Relaxed crystal structures

Ba4CaGe (R-3m), relaxed in r2SCAN:
{"group": "R-3m", "cell": {"a": 4.598, "c": 55.475}, "sites": [["Ba", "6c", 0, 0, 0.1324], ["Ba", "6c", 0, 0, 0.2743], ["Ca", "3a", 0, 0, 0], ["Ge", "3b", 0, 0, 0.5]]}

Ba4CaGe (P4/nmm), relaxed in r2SCAN:
{"group": "P4/nmm", "origin": 2, "cell": {"a": 5.064, "c": 23.076}, "sites": [["Ca", "2a", 0.75, 0.25, 0], ["Ge", "2c", 0.25, 0.25, 0.0749], ["Ba", "2c", 0.25, 0.25, 0.8759], ["Ba", "2c", 0.25, 0.25, 0.2181], ["Ba", "2c", 0.25, 0.25, 0.666], ["Ba", "2c", 0.25, 0.25, 0.4459]]}

Ba4CaGe (P4/nmm), relaxed in r2SCAN:
{"group": "P4/nmm", "origin": 2, "cell": {"a": 5.074, "c": 141.549}, "sites": [["Ca", "4f", 0.75, 0.25, 0.028], ["Ca", "4f", 0.75, 0.25, 0.084], ["Ca", "4f", 0.75, 0.25, 0.14], ["Ge", "2c", 0.25, 0.25, 0.8721], ["Ge", "2c", 0.25, 0.25, 0.9282], ["Ge", "2c", 0.25, 0.25, 0.9842], ["Ge", "2c", 0.25, 0.25, 0.0402], ["Ge", "2c", 0.25, 0.25, 0.0962], ["Ge", "2c", 0.25, 0.25, 0.1523], ["Ba", "2c", 0.25, 0.25, 0.8398], ["Ba", "2c", 0.25, 0.25, 0.8956], ["Ba", "2c", 0.25, 0.25, 0.9516], ["Ba", "2c", 0.25, 0.25, 0.0076], ["Ba", "2c", 0.25, 0.25, 0.0636], ["Ba", "2c", 0.25, 0.25, 0.1196], ["Ba", "2c", 0.25, 0.25, 0.1758], ["Ba", "2c", 0.25, 0.25, 0.2139], ["Ba", "2c", 0.25, 0.25, 0.2501], ["Ba", "2c", 0.25, 0.25, 0.2872], ["Ba", "2c", 0.25, 0.25, 0.3244], ["Ba", "2c", 0.25, 0.25, 0.3616], ["Ba", "2c", 0.25, 0.25, 0.3979], ["Ba", "2c", 0.25, 0.25, 0.4348], ["Ba", "2c", 0.25, 0.25, 0.4721], ["Ba", "2c", 0.25, 0.25, 0.5094], ["Ba", "2c", 0.25, 0.25, 0.5466], ["Ba", "2c", 0.25, 0.25, 0.5838], ["Ba", "2c", 0.25, 0.25, 0.6203], ["Ba", "2c", 0.25, 0.25, 0.6571], ["Ba", "2c", 0.25, 0.25, 0.6942], ["Ba", "2c", 0.25, 0.25, 0.7314], ["Ba", "2c", 0.25, 0.25, 0.7681], ["Ba", "2c", 0.25, 0.25, 0.8051]]}

Ba4CaGe (Cm), relaxed in r2SCAN:
{"group": "Cm", "cell": {"a": 20.386, "b": 12.018, "c": 11.77, "beta": 124.49}, "sites": [["Ba", "2a", 0, 0, 0], ["Ba", "2a", 0.0094, 0, 0.3454], ["Ba", "2a", 0.0595, 0, 0.7295], ["Ba", "2a", 0.3994, 0, 0.5437], ["Ba", "2a", 0.6176, 0, 0.2693], ["Ba", "2a", 0.7665, 0, 0.9159], ["Ba", "4b", 0.0814, 0.3184, 0.9141], ["Ba", "4b", 0.0847, 0.3192, 0.5522], ["Ba", "4b", 0.1645, 0.1601, 0.309], ["Ba", "4b", 0.3333, 0.2769, 0.7059], ["Ba", "4b", 0.3352, 0.2846, 0.2561], ["Ca", "2a", 0.2553, 0, 0.748], ["Ca", "2a", 0.2611, 0, 0.0728], ["Ca", "4b", 0.4173, 0.1564, 0.0626], ["Ge", "2a", 0.4355, 0, 0.8696], ["Ge", "2a", 0.4449, 0, 0.2976], ["Ge", "4b", 0.2326, 0.2084, 0.8832]]}

Ba4CaGe (P21/m), relaxed in r2SCAN:
{"group": "P2_1/m", "cell": {"a": 12.73, "b": 4.629, "c": 11.465, "beta": 111.41}, "sites": [["Ca", "2e", 0.8925, 0.25, 0.0103], ["Ge", "2e", 0.1594, 0.25, 0.1733], ["Ba", "2e", -0.0441, 0.25, 0.6848], ["Ba", "2e", 0.6505, 0.25, 0.649], ["Ba", "2e", 0.2923, 0.25, 0.6732], ["Ba", "2e", 0.3842, 0.25, 1.0691]]}

Ba4CaGe (P4/mmm), relaxed in r2SCAN:
{"group": "P4/mmm", "cell": {"a": 5.059, "c": 46.696}, "sites": [["Ba", "1a", 0, 0, 0], ["Ge", "2g", 0, 0, 0.0747], ["Ba", "2h", 0.5, 0.5, 0.0517], ["Ca", "4i", 0, 0.5, 0.1122], ["Ge", "2h", 0.5, 0.5, 0.1496], ["Ba", "2g", 0, 0, 0.1736], ["Ba", "2h", 0.5, 0.5, 0.2204], ["Ba", "2g", 0, 0, 0.2781], ["Ba", "2h", 0.5, 0.5, 0.335], ["Ba", "2g", 0, 0, 0.3899], ["Ba", "2h", 0.5, 0.5, 0.4448], ["Ba", "1b", 0, 0, 0.5]]}

Ba4CaGe (P4/nmm), relaxed in r2SCAN:
{"group": "P4/nmm", "origin": 2, "cell": {"a": 5.178, "c": 22.118}, "sites": [["Ba", "2a", 0.75, 0.25, 0], ["Ge", "2c", 0.25, 0.25, 0.0967], ["Ba", "2c", 0.25, 0.25, 0.8545], ["Ba", "2c", 0.25, 0.25, 0.2435], ["Ca", "2c", 0.25, 0.25, 0.6559], ["Ba", "2c", 0.25, 0.25, 0.4445]]}

BaCaGe (P63/mmc), relaxed in r2SCAN:
{"group": "P6_3/mmc", "cell": {"a": 5.239, "c": 8.465}, "sites": [["Ba", "2a", 0, 0, 0], ["Ca", "2c", "1/3", "2/3", 0.25], ["Ge", "2d", "1/3", "2/3", 0.75]]}

Ba4CaGe (P4/nmm), relaxed in r2SCAN:
{"group": "P4/nmm", "origin": 2, "cell": {"a": 5.066, "c": 46.839}, "sites": [["Ca", "4f", 0.75, 0.25, 0.1392], ["Ge", "2c", 0.25, 0.25, 0.1762], ["Ge", "2c", 0.25, 0.25, 0.8981], ["Ba", "2c", 0.25, 0.25, 0.9701], ["Ba", "2c", 0.25, 0.25, 0.0785], ["Ba", "2c", 0.25, 0.25, 0.2473], ["Ba", "2c", 0.25, 0.25, 0.3627], ["Ba", "2c", 0.25, 0.25, 0.4727], ["Ba", "2c", 0.25, 0.25, 0.5829], ["Ba", "2c", 0.25, 0.25, 0.6947], ["Ba", "2c", 0.25, 0.25, 0.7996]]}

Ba4CaGe (P21/m), relaxed in r2SCAN:
{"group": "P2_1/m", "cell": {"a": 5.095, "b": 5.037, "c": 93.515, "beta": 90.3}, "sites": [["Ba", "2e", 0.2142, 0.25, 0.3488], ["Ba", "2e", 0.2232, 0.25, 0.4334], ["Ba", "2e", 0.2309, 0.25, 0.2917], ["Ba", "2e", 0.2327, 0.25, 0.1812], ["Ba", "2e", 0.2385, 0.25, 0.9035], ["Ba", "2e", 0.2416, 0.25, 0.4854], ["Ba", "2e", 0.2434, 0.25, 0.2364], ["Ba", "2e", 0.2489, 0.25, 0.9885], ["Ba", "2e", 0.2543, 0.25, 0.1252], ["Ba", "2e", 0.2563, 0.25, 0.8464], ["Ba", "2e", 0.2583, 0.25, 0.7359], ["Ba", "2e", 0.2585, 0.25, 0.0731], ["Ba", "2e", 0.2692, 0.25, 0.7911], ["Ba", "2e", 0.2748, 0.25, 0.5434], ["Ba", "2e", 0.2794, 0.25, 0.68], ["Ba", "2e", 0.2829, 0.25, 0.6279], ["Ca", "2e", 0.7214, 0.25, 0.4028], ["Ca", "2e", 0.7459, 0.25, 0.9576], ["Ca", "2e", 0.7542, 0.25, 0.0424], ["Ca", "2e", 0.7787, 0.25, 0.5972], ["Ge", "2e", 0.2195, 0.25, 0.3843], ["Ge", "2e", 0.244, 0.25, 0.939], ["Ge", "2e", 0.2523, 0.25, 0.0239], ["Ge", "2e", 0.2771, 0.25, 0.5787]]}
